Relaxed structures from a DFT study of Au on Cu's site at the 1/2⟨110⟩ edge dislocation in Cu (Fm-3m)

They can include metastable forms and reference structures, such as a clean host or a free molecule. Learned potentials proposed many of the starting structures, and made any amorphous part.

The defect in the dipole's cell (AuCu743), relaxed in PBEsol with the first 504 atoms held:
744
Lattice="39.2928 0 0 0.0652 24.6673 2.1821 0 0 8.7284" pbc="T T T"
Cu 5.089 1.185 0.643
Cu 7.713 1.241 0.63
Cu 12.999 1.242 0.629
Cu 15.63 1.194 0.639
Cu 10.354 1.254 0.627
Cu 18.799 7.198 0.646
Cu 26.096 0.787 0.714
Cu 28.706 0.751 0.716
Cu 23.487 0.863 0.704
Cu 20.872 0.974 0.684
Cu 2.47 1.083 0.664
Cu 18.251 1.096 0.66
Cu 4.413 7.314 0.707
Cu 16.393 7.328 0.745
Cu 6.801 7.376 0.841
Cu 14.007 7.36 0.882
Cu 9.194 7.347 0.952
Cu 11.606 7.337 0.968
Cu 11.69 3.262 1.247
Cu 1.09 3.043 1.344
Cu 19.637 3.057 1.338
Cu 3.714 3.163 1.313
Cu 6.355 3.248 1.277
Cu 14.358 3.248 1.267
Cu 17.007 3.177 1.303
Cu 9.016 3.266 1.251
Cu 25.071 9.005 1.345
Cu 27.552 8.967 1.328
Cu 27.433 2.8 1.384
Cu 30.016 2.782 1.385
Cu 32.599 2.797 1.386
Cu 35.184 2.846 1.381
Cu 22.25 2.94 1.364
Cu 24.846 2.852 1.379
Cu 37.776 2.931 1.367
Cu 22.6 9.085 1.366
Cu 20.147 9.207 1.397
Cu 3.089 9.328 1.43
Cu 17.708 9.346 1.448
Cu 22.742 15.31 1.433
Cu 5.526 9.432 1.498
Cu 15.269 9.433 1.52
Cu 20.303 15.45 1.482
Cu 15.375 15.643 1.532
Cu 17.848 15.568 1.511
Cu 7.921 15.679 1.546
Cu 12.893 15.679 1.548
Cu 10.399 9.442 1.607
Cu 12.832 9.444 1.587
Cu 7.966 9.455 1.571
Cu 10.407 15.689 1.554
Cu 10.356 5.27 1.825
Cu 13.034 5.269 1.841
Cu 4.961 5.233 1.935
Cu 15.742 5.24 1.909
Cu 7.671 5.276 1.856
Cu 21.044 5.02 2.031
Cu 38.989 5.01 2.039
Cu 2.3 5.124 2.001
Cu 18.425 5.138 1.986
Cu 28.745 4.833 2.072
Cu 31.298 4.831 2.073
Cu 23.625 4.925 2.056
Cu 26.189 4.862 2.068
Cu 33.853 4.858 2.071
Cu 36.414 4.918 2.061
Cu 23.883 11.112 2.106
Cu 26.346 11.054 2.075
Cu 21.429 11.22 2.137
Cu 24.061 17.325 2.143
Cu 18.982 11.357 2.171
Cu 4.266 11.46 2.203
Cu 6.72 11.522 2.248
Cu 16.533 11.468 2.212
Cu 21.652 17.459 2.234
Cu 24.803 23.457 2.235
Cu 22.181 23.559 2.213
Cu 19.561 23.681 2.189
Cu 3.9 23.779 2.171
Cu 16.947 23.789 2.17
Cu 6.506 23.856 2.16
Cu 9.114 23.892 2.158
Cu 11.727 23.894 2.159
Cu 14.338 23.862 2.16
Cu 9.175 11.532 2.286
Cu 11.625 11.528 2.291
Cu 14.078 11.518 2.26
Cu 19.193 17.585 2.266
Cu 6.636 17.729 2.274
Cu 14.188 17.732 2.275
Cu 16.699 17.677 2.273
Cu 9.154 17.755 2.276
Cu 11.671 17.755 2.277
Cu 3.779 1.138 2.835
Cu 6.399 1.22 2.817
Cu 14.316 1.224 2.814
Cu 16.941 1.15 2.831
Cu 9.031 1.251 2.81
Cu 11.678 1.251 2.809
Cu 24.998 6.94 2.784
Cu 27.512 6.899 2.781
Cu 30.03 6.886 2.78
Cu 32.547 6.896 2.782
Cu 35.064 6.934 2.784
Cu 22.495 7.017 2.787
Cu 37.572 7.008 2.784
Cu 0.765 7.115 2.794
Cu 20.02 7.13 2.805
Cu 3.209 7.248 2.841
Cu 25.143 13.148 2.826
Cu 24.791 0.82 2.893
Cu 27.4 0.765 2.898
Cu 22.18 0.915 2.877
Cu 1.16 1.023 2.858
Cu 19.562 1.036 2.854
Cu 17.591 7.269 2.869
Cu 22.69 13.235 2.871
Cu 20.244 13.369 2.907
Cu 17.794 13.494 2.938
Cu 5.608 7.36 2.953
Cu 15.2 7.36 2.996
Cu 5.47 13.57 2.965
Cu 7.936 13.607 2.993
Cu 10.403 13.612 3.007
Cu 12.869 13.604 2.997
Cu 15.334 13.572 2.97
Cu 20.692 19.578 3.042
Cu 18.099 19.684 3.009
Cu 7.864 19.8 2.985
Cu 10.417 19.815 2.985
Cu 12.971 19.803 2.987
Cu 15.529 19.76 2.993
Cu 12.81 7.347 3.118
Cu 7.995 7.365 3.088
Cu 23.334 19.458 3.099
Cu 10.399 7.336 3.155
Cu 7.683 3.263 3.444
Cu 10.353 3.264 3.428
Cu 13.026 3.259 3.437
Cu 20.946 2.996 3.534
Cu 39.077 2.984 3.539
Cu 2.4 3.104 3.512
Cu 18.324 3.12 3.504
Cu 5.032 3.214 3.477
Cu 15.685 3.222 3.467
Cu 23.833 9.04 3.537
Cu 26.311 8.982 3.518
Cu 28.795 8.958 3.506
Cu 26.14 2.821 3.565
Cu 28.725 2.787 3.567
Cu 31.308 2.786 3.568
Cu 33.891 2.817 3.567
Cu 23.549 2.892 3.555
Cu 36.479 2.884 3.558
Cu 21.371 9.142 3.562
Cu 1.87 9.259 3.587
Cu 18.926 9.278 3.602
Cu 4.307 9.389 3.643
Cu 23.96 15.253 3.582
Cu 21.523 15.38 3.643
Cu 14.05 9.445 3.74
Cu 16.489 9.4 3.664
Cu 6.747 9.452 3.719
Cu 19.077 15.513 3.68
Cu 16.613 15.611 3.704
Cu 6.678 15.664 3.721
Cu 9.164 15.687 3.733
Cu 11.65 15.686 3.735
Cu 14.135 15.665 3.723
Cu 22.108 21.536 3.732
Cu 19.487 21.659 3.703
Cu 6.545 21.821 3.673
Cu 14.296 21.827 3.674
Cu 16.885 21.76 3.683
Cu 9.128 21.856 3.671
Cu 11.711 21.858 3.672
Cu 9.183 9.448 3.778
Cu 11.615 9.441 3.786
Cu 24.745 21.429 3.769
Cu 9.018 5.274 4.016
Cu 11.693 5.269 4.009
Cu 17.093 5.196 4.133
Cu 6.315 5.265 4.074
Cu 14.385 5.262 4.051
Cu 24.909 4.889 4.246
Cu 35.132 4.884 4.25
Cu 22.338 4.968 4.228
Cu 37.699 4.961 4.234
Cu 0.993 5.065 4.204
Cu 19.741 5.077 4.194
Cu 3.622 5.183 4.154
Cu 27.468 4.844 4.253
Cu 30.021 4.828 4.255
Cu 32.575 4.841 4.255
Cu 25.114 11.077 4.273
Cu 22.654 11.16 4.304
Cu 20.205 11.288 4.336
Cu 5.203 23.822 4.347
Cu 15.642 23.831 4.346
Cu 7.809 23.879 4.34
Cu 10.42 23.897 4.341
Cu 13.033 23.882 4.341
Cu 17.758 11.419 4.373
Cu 5.492 11.499 4.407
Cu 15.305 11.501 4.418
Cu 22.862 17.388 4.38
Cu 20.428 17.526 4.438
Cu 26.115 23.425 4.424
Cu 23.492 23.503 4.407
Cu 20.87 23.62 4.383
Cu 18.253 23.739 4.361
Cu 7.948 11.531 4.452
Cu 10.4 11.53 4.475
Cu 12.851 11.526 4.461
Cu 17.949 17.636 4.453
Cu 7.895 17.745 4.457
Cu 12.93 17.747 4.459
Cu 15.445 17.709 4.456
Cu 10.413 17.758 4.459
Cu 20.872 0.974 5.048
Cu 2.47 1.083 5.029
Cu 18.251 1.096 5.024
Cu 5.089 1.185 5.007
Cu 7.713 1.241 4.994
Cu 12.999 1.242 4.993
Cu 15.63 1.194 5.003
Cu 10.354 1.254 4.991
Cu 26.254 6.915 4.964
Cu 28.771 6.889 4.962
Cu 31.288 6.888 4.963
Cu 33.806 6.911 4.966
Cu 23.744 6.974 4.967
Cu 36.32 6.966 4.966
Cu 21.253 7.069 4.975
Cu 38.819 7.058 4.969
Cu 1.993 7.179 4.992
Cu 18.799 7.198 5.011
Cu 23.916 13.183 5.031
Cu 26.096 0.787 5.079
Cu 28.706 0.751 5.08
Cu 23.487 0.863 5.068
Cu 4.413 7.314 5.071
Cu 16.393 7.328 5.109
Cu 21.467 13.3 5.072
Cu 19.02 13.436 5.105
Cu 16.565 13.54 5.136
Cu 6.801 7.376 5.206
Cu 14.007 7.36 5.246
Cu 6.703 13.594 5.162
Cu 9.17 13.612 5.185
Cu 11.636 13.61 5.187
Cu 14.101 13.593 5.167
Cu 22.005 19.517 5.248
Cu 19.391 19.634 5.205
Cu 16.812 19.727 5.182
Cu 6.586 19.781 5.169
Cu 9.141 19.811 5.166
Cu 11.694 19.812 5.167
Cu 14.249 19.785 5.171
Cu 9.194 7.347 5.316
Cu 11.606 7.337 5.332
Cu 24.681 19.411 5.322
Cu 6.355 3.248 5.641
Cu 14.358 3.248 5.632
Cu 9.016 3.266 5.615
Cu 11.69 3.262 5.612
Cu 27.433 2.8 5.749
Cu 35.184 2.846 5.746
Cu 22.25 2.94 5.728
Cu 24.846 2.852 5.743
Cu 37.776 2.931 5.731
Cu 1.09 3.043 5.708
Cu 19.637 3.057 5.702
Cu 3.714 3.163 5.677
Cu 17.007 3.177 5.668
Cu 25.071 9.005 5.709
Cu 27.552 8.967 5.693
Cu 22.6 9.085 5.73
Cu 30.016 2.782 5.75
Cu 32.599 2.797 5.75
Cu 20.147 9.207 5.761
Cu 3.089 9.328 5.794
Cu 17.708 9.346 5.812
Cu 22.742 15.31 5.798
Cu 20.303 15.45 5.846
Cu 5.526 9.432 5.862
Cu 15.269 9.433 5.884
Cu 7.966 9.455 5.936
Cu 15.375 15.643 5.896
Cu 17.848 15.568 5.875
Cu 7.921 15.679 5.91
Cu 10.407 15.689 5.918
Cu 12.893 15.679 5.912
Cu 23.424 21.477 5.933
Cu 20.795 21.598 5.898
Cu 18.184 21.713 5.874
Cu 5.251 21.791 5.859
Cu 7.837 21.843 5.854
Cu 13.003 21.847 5.855
Cu 15.589 21.798 5.86
Cu 10.42 21.861 5.854
Cu 10.399 9.442 5.971
Cu 12.832 9.444 5.951
Cu 7.671 5.276 6.22
Cu 10.356 5.27 6.189
Cu 13.034 5.268 6.205
Cu 18.425 5.138 6.35
Cu 4.961 5.233 6.299
Cu 15.742 5.24 6.273
Cu 28.745 4.833 6.436
Cu 31.298 4.831 6.437
Cu 23.625 4.925 6.421
Cu 26.189 4.862 6.432
Cu 33.853 4.858 6.435
Cu 36.414 4.918 6.425
Cu 21.044 5.02 6.395
Cu 38.989 5.01 6.403
Cu 2.3 5.124 6.365
Cu 26.346 11.054 6.439
Cu 23.883 11.112 6.471
Cu 21.429 11.22 6.501
Cu 18.982 11.357 6.535
Cu 24.061 17.325 6.507
Cu 3.9 23.779 6.536
Cu 16.947 23.789 6.534
Cu 6.506 23.856 6.524
Cu 9.114 23.892 6.523
Cu 11.727 23.894 6.523
Cu 14.338 23.862 6.525
Cu 4.266 11.46 6.567
Cu 6.72 11.522 6.612
Cu 9.175 11.532 6.65
Cu 14.078 11.518 6.624
Cu 16.533 11.468 6.577
Cu 21.652 17.459 6.599
Cu 19.193 17.585 6.631
Cu 6.636 17.729 6.638
Cu 14.188 17.732 6.639
Cu 16.699 17.677 6.637
Cu 9.154 17.755 6.641
Cu 11.671 17.755 6.642
Cu 24.803 23.457 6.599
Cu 22.181 23.559 6.577
Cu 19.561 23.681 6.553
Cu 11.625 11.528 6.655
Cu 24.998 6.94 7.148
Cu 27.512 6.899 7.145
Cu 30.03 6.886 7.144
Cu 32.547 6.896 7.146
Cu 35.064 6.934 7.148
Cu 37.572 7.008 7.148
Cu 22.18 0.915 7.241
Cu 1.16 1.023 7.222
Cu 19.562 1.036 7.218
Cu 3.779 1.138 7.199
Cu 6.399 1.22 7.181
Cu 14.316 1.224 7.178
Cu 16.941 1.15 7.195
Cu 9.031 1.251 7.173
Cu 11.678 1.251 7.173
Cu 22.495 7.017 7.151
Cu 0.765 7.115 7.157
Cu 20.02 7.13 7.168
Cu 3.209 7.248 7.204
Cu 17.591 7.269 7.233
Cu 25.143 13.148 7.19
Cu 22.69 13.235 7.235
Cu 24.791 0.82 7.256
Cu 27.4 0.765 7.262
Cu 5.608 7.36 7.316
Cu 20.244 13.369 7.271
Cu 17.794 13.494 7.303
Cu 5.47 13.57 7.33
Cu 15.334 13.572 7.334
Cu 7.864 19.8 7.349
Cu 10.417 19.815 7.349
Cu 15.2 7.36 7.36
Cu 7.936 13.607 7.357
Cu 10.403 13.612 7.371
Cu 12.869 13.604 7.362
Cu 20.692 19.578 7.406
Cu 18.099 19.684 7.374
Cu 12.971 19.803 7.351
Cu 15.529 19.76 7.357
Cu 10.399 7.336 7.519
Cu 12.809 7.347 7.482
Cu 7.995 7.365 7.452
Cu 23.334 19.458 7.463
Cu 5.032 3.214 7.841
Cu 15.685 3.222 7.83
Cu 7.683 3.263 7.808
Cu 10.353 3.264 7.792
Cu 13.026 3.259 7.801
Cu 26.14 2.821 7.929
Cu 28.725 2.787 7.931
Cu 31.308 2.786 7.932
Cu 33.891 2.817 7.931
Cu 23.549 2.892 7.919
Cu 36.479 2.884 7.921
Cu 20.946 2.996 7.898
Cu 39.077 2.984 7.902
Cu 2.4 3.104 7.875
Cu 18.324 3.12 7.868
Cu 23.833 9.04 7.901
Cu 26.311 8.982 7.882
Cu 28.795 8.958 7.869
Cu 21.371 9.142 7.926
Cu 23.96 15.253 7.947
Cu 1.87 9.259 7.951
Cu 18.926 9.278 7.965
Cu 4.307 9.389 8.007
Cu 16.489 9.4 8.028
Cu 21.523 15.379 8.007
Cu 19.077 15.513 8.045
Cu 6.545 21.821 8.037
Cu 14.296 21.827 8.038
Cu 16.885 21.76 8.048
Cu 9.128 21.856 8.036
Cu 11.711 21.858 8.036
Cu 9.183 9.448 8.142
Cu 14.05 9.445 8.104
Cu 6.747 9.452 8.083
Cu 16.613 15.611 8.069
Cu 6.678 15.664 8.086
Cu 9.164 15.687 8.098
Cu 11.65 15.686 8.099
Cu 14.135 15.665 8.088
Cu 24.745 21.429 8.134
Cu 22.108 21.536 8.097
Cu 19.487 21.659 8.067
Cu 11.615 9.441 8.15
Cu 6.315 5.265 8.438
Cu 9.018 5.274 8.38
Cu 11.693 5.269 8.373
Cu 14.385 5.262 8.414
Cu 3.622 5.183 8.518
Cu 17.093 5.196 8.497
Cu 27.468 4.844 8.616
Cu 30.021 4.828 8.618
Cu 32.575 4.841 8.619
Cu 24.909 4.889 8.609
Cu 35.132 4.884 8.613
Cu 22.338 4.968 8.592
Cu 37.699 4.961 8.597
Cu 0.993 5.065 8.568
Cu 19.741 5.077 8.558
Cu 25.114 11.077 8.637
Cu 22.654 11.16 8.668
Cu 20.205 11.288 8.699
Cu 17.758 11.419 8.737
Cu 22.862 17.388 8.744
Cu 20.87 23.62 8.748
Cu 18.253 23.739 8.725
Cu 5.203 23.822 8.711
Cu 15.642 23.831 8.711
Cu 7.809 23.879 8.705
Cu 10.42 23.897 8.706
Cu 13.033 23.882 8.706
Cu 5.492 11.499 8.771
Cu 7.948 11.531 8.816
Cu 10.4 11.53 8.839
Cu 12.851 11.526 8.825
Cu 15.305 11.501 8.782
Cu 20.428 17.526 8.803
Cu 17.949 17.636 8.818
Cu 7.895 17.745 8.822
Cu 12.93 17.747 8.823
Cu 15.445 17.709 8.821
Cu 10.413 17.758 8.824
Cu 26.115 23.425 8.789
Cu 23.492 23.503 8.771
Cu 26.254 6.915 9.328
Cu 28.771 6.889 9.326
Cu 31.288 6.888 9.327
Cu 33.806 6.911 9.329
Cu 23.744 6.974 9.331
Cu 36.32 6.966 9.33
Cu 21.253 7.069 9.338
Cu 38.819 7.058 9.332
Cu 1.993 7.179 9.356
Cu 23.916 13.183 9.396
Cu 21.467 13.3 9.436
Cu 19.02 13.436 9.47
Cu 16.565 13.54 9.501
Cu 6.703 13.594 9.527
Cu 9.17 13.612 9.549
Cu 14.101 13.593 9.532
Cu 16.812 19.727 9.546
Cu 6.586 19.781 9.534
Cu 9.141 19.811 9.531
Cu 11.694 19.812 9.532
Cu 14.249 19.785 9.536
Cu 11.636 13.61 9.552
Cu 22.005 19.517 9.613
Cu 19.391 19.634 9.57
Cu 24.681 19.411 9.687
Cu 18.184 21.713 10.239
Cu 5.251 21.791 10.224
Cu 7.837 21.843 10.218
Cu 13.003 21.847 10.22
Cu 15.589 21.798 10.224
Cu 10.42 21.861 10.219
Cu 23.424 21.477 10.297
Cu 20.795 21.598 10.263
Cu 31.316 0.752 0.717
Cu 33.925 0.787 0.713
Cu 36.534 0.859 0.704
Cu 39.149 0.968 0.688
Cu 30.037 8.954 1.322
Cu 32.524 8.959 1.329
Cu 35.009 8.993 1.344
Cu 37.484 9.072 1.36
Cu 0.648 9.19 1.385
Cu 25.178 15.215 1.362
Cu 34.923 15.167 1.401
Cu 37.364 15.302 1.442
Cu 0.514 15.438 1.481
Cu 2.968 15.558 1.51
Cu 5.439 15.64 1.53
Cu 28.83 17.306 1.913
Cu 31.233 17.291 1.931
Cu 26.44 17.283 2.004
Cu 28.811 11.033 2.053
Cu 31.277 11.028 2.054
Cu 33.744 11.038 2.078
Cu 36.209 11.095 2.106
Cu 38.664 11.207 2.132
Cu 33.614 17.244 2.098
Cu 1.819 11.34 2.163
Cu 36.064 17.339 2.186
Cu 38.482 17.454 2.235
Cu 27.43 23.405 2.246
Cu 30.072 23.39 2.249
Cu 32.708 23.41 2.242
Cu 35.341 23.463 2.229
Cu 37.975 23.565 2.218
Cu 1.292 23.673 2.193
Cu 1.643 17.576 2.267
Cu 4.131 17.67 2.272
Cu 27.596 13.118 2.781
Cu 30.047 13.112 2.764
Cu 32.499 13.105 2.788
Cu 34.955 13.126 2.838
Cu 30.011 0.748 2.898
Cu 32.623 0.765 2.897
Cu 35.23 0.817 2.89
Cu 37.838 0.906 2.877
Cu 37.407 13.225 2.872
Cu 0.563 13.355 2.904
Cu 3.012 13.482 2.935
Cu 0.157 19.572 3.044
Cu 2.743 19.676 3.011
Cu 5.308 19.755 2.992
Cu 36.828 19.472 3.105
Cu 26.037 19.385 3.181
Cu 28.733 19.376 3.226
Cu 31.407 19.368 3.217
Cu 34.108 19.384 3.17
Cu 31.281 8.955 3.506
Cu 33.767 8.972 3.518
Cu 36.248 9.028 3.534
Cu 26.397 15.2 3.504
Cu 28.831 15.201 3.454
Cu 31.262 15.194 3.462
Cu 33.697 15.176 3.535
Cu 38.715 9.128 3.553
Cu 36.144 15.244 3.597
Cu 38.587 15.367 3.642
Cu 1.74 15.501 3.679
Cu 4.202 15.604 3.702
Cu 38.046 21.538 3.74
Cu 1.363 21.651 3.707
Cu 3.959 21.752 3.684
Cu 27.401 21.387 3.8
Cu 30.073 21.38 3.809
Cu 32.737 21.387 3.789
Cu 35.398 21.43 3.754
Cu 27.634 17.295 4.127
Cu 30.037 17.307 4.087
Cu 27.578 11.04 4.243
Cu 30.043 11.03 4.232
Cu 32.51 11.033 4.246
Cu 32.438 17.278 4.17
Cu 34.977 11.063 4.275
Cu 37.438 11.148 4.3
Cu 0.597 11.27 4.328
Cu 25.251 17.288 4.256
Cu 34.847 17.278 4.275
Cu 3.042 11.405 4.364
Cu 37.266 17.381 4.366
Cu 0.408 17.515 4.435
Cu 28.751 23.394 4.43
Cu 31.395 23.395 4.429
Cu 34.03 23.427 4.415
Cu 36.653 23.498 4.402
Cu 39.278 23.613 4.388
Cu 2.598 23.729 4.364
Cu 2.882 17.627 4.452
Cu 5.383 17.704 4.455
Cu 28.82 13.114 4.949
Cu 39.146 0.963 5.05
Cu 26.369 13.127 4.983
Cu 31.27 13.109 4.952
Cu 33.725 13.113 4.996
Cu 36.183 13.17 5.037
Cu 31.316 0.753 5.08
Cu 33.928 0.787 5.077
Cu 36.536 0.859 5.067
Cu 38.635 13.282 5.068
Cu 1.788 13.42 5.101
Cu 4.241 13.532 5.132
Cu 1.45 19.624 5.207
Cu 4.026 19.719 5.182
Cu 35.459 19.415 5.305
Cu 38.134 19.507 5.252
Cu 27.388 19.377 5.392
Cu 30.066 19.376 5.411
Cu 32.737 19.387 5.371
Cu 30.041 15.199 5.631
Cu 30.037 8.953 5.686
Cu 32.523 8.959 5.692
Cu 35.009 8.994 5.707
Cu 37.484 9.072 5.723
Cu 0.649 9.189 5.749
Cu 25.177 15.215 5.725
Cu 27.612 15.198 5.654
Cu 32.474 15.186 5.673
Cu 34.92 15.202 5.741
Cu 37.373 15.289 5.797
Cu 0.519 15.433 5.843
Cu 2.971 15.556 5.873
Cu 5.44 15.64 5.894
Cu 34.07 21.418 5.947
Cu 36.716 21.471 5.927
Cu 0.054 21.588 5.903
Cu 2.661 21.703 5.876
Cu 26.069 21.399 5.969
Cu 28.734 21.383 5.99
Cu 31.404 21.386 5.988
Cu 28.83 17.306 6.273
Cu 31.232 17.296 6.289
Cu 28.809 11.031 6.416
Cu 31.275 11.025 6.417
Cu 33.743 11.036 6.441
Cu 26.44 17.283 6.366
Cu 33.632 17.291 6.359
Cu 36.086 17.31 6.449
Cu 36.21 11.093 6.468
Cu 38.667 11.201 6.494
Cu 1.82 11.338 6.527
Cu 38.487 17.442 6.589
Cu 1.645 17.573 6.627
Cu 4.132 17.67 6.635
Cu 27.43 23.405 6.61
Cu 30.072 23.393 6.613
Cu 32.713 23.411 6.607
Cu 35.345 23.462 6.593
Cu 37.964 23.55 6.575
Cu 1.29 23.67 6.556
Cu 27.594 13.117 7.144
Cu 30.041 13.106 7.126
Cu 32.493 13.094 7.149
Cu 37.842 0.911 7.243
Cu 34.955 13.12 7.194
Cu 37.414 13.21 7.233
Cu 30.009 0.749 7.263
Cu 32.621 0.766 7.261
Cu 35.231 0.82 7.256
Cu 0.566 13.349 7.267
Cu 3.013 13.481 7.299
Cu 0.15 19.564 7.408
Cu 2.74 19.674 7.374
Cu 5.307 19.755 7.356
Cu 26.036 19.384 7.545
Cu 36.806 19.449 7.457
Cu 34.079 19.473 7.491
Cu 28.727 19.376 7.589
Cu 31.403 19.376 7.584
Cu 28.822 15.198 7.817
Cu 31.245 15.177 7.823
Cu 31.28 8.952 7.87
Cu 33.767 8.97 7.882
Cu 36.249 9.026 7.897
Cu 38.716 9.126 7.917
Cu 33.68 15.142 7.873
Cu 26.394 15.199 7.869
Cu 36.161 15.201 7.947
Cu 38.597 15.356 8.006
Cu 1.746 15.498 8.042
Cu 3.957 21.751 8.048
Cu 4.205 15.604 8.067
Cu 35.408 21.455 8.127
Cu 38.033 21.529 8.094
Cu 1.358 21.648 8.069
Cu 27.399 21.387 8.165
Cu 30.067 21.383 8.174
Cu 32.725 21.404 8.165
Cu 30.011 17.304 8.45
Cu 27.624 17.295 8.492
Cu 32.368 17.257 8.509
Cu 27.578 11.04 8.608
Cu 30.043 11.028 8.596
Cu 32.509 11.025 8.61
Cu 34.978 11.057 8.637
Cu 25.247 17.288 8.621
Au 34.847 17.335 8.64
Cu 37.44 11.141 8.664
Cu 0.596 11.271 8.693
Cu 3.041 11.405 8.729
Cu 37.341 17.372 8.748
Cu 39.274 23.61 8.747
Cu 2.595 23.728 8.727
Cu 0.433 17.514 8.801
Cu 2.891 17.627 8.816
Cu 5.385 17.705 8.819
Cu 28.749 23.396 8.795
Cu 31.389 23.401 8.795
Cu 34.029 23.432 8.784
Cu 36.66 23.51 8.769
Cu 26.369 13.127 9.348
Cu 28.821 13.114 9.314
Cu 31.271 13.103 9.317
Cu 33.726 13.101 9.356
Cu 36.185 13.158 9.401
Cu 38.631 13.286 9.435
Cu 1.785 13.422 9.466
Cu 4.24 13.532 9.496
Cu 4.027 19.719 9.545
Cu 38.141 19.52 9.614
Cu 1.454 19.627 9.572
Cu 32.756 19.359 9.746
Cu 35.501 19.514 9.718
Cu 27.39 19.377 9.758
Cu 30.069 19.371 9.773
Cu 27.614 15.198 10.02
Cu 30.043 15.199 9.996
Cu 32.475 15.173 10.035
Cu 2.662 21.705 10.24
Cu 26.069 21.4 10.333
Cu 31.406 21.376 10.35
Cu 34.055 21.415 10.328
Cu 36.745 21.51 10.305
Cu 0.06 21.596 10.266
Cu 28.736 21.382 10.354
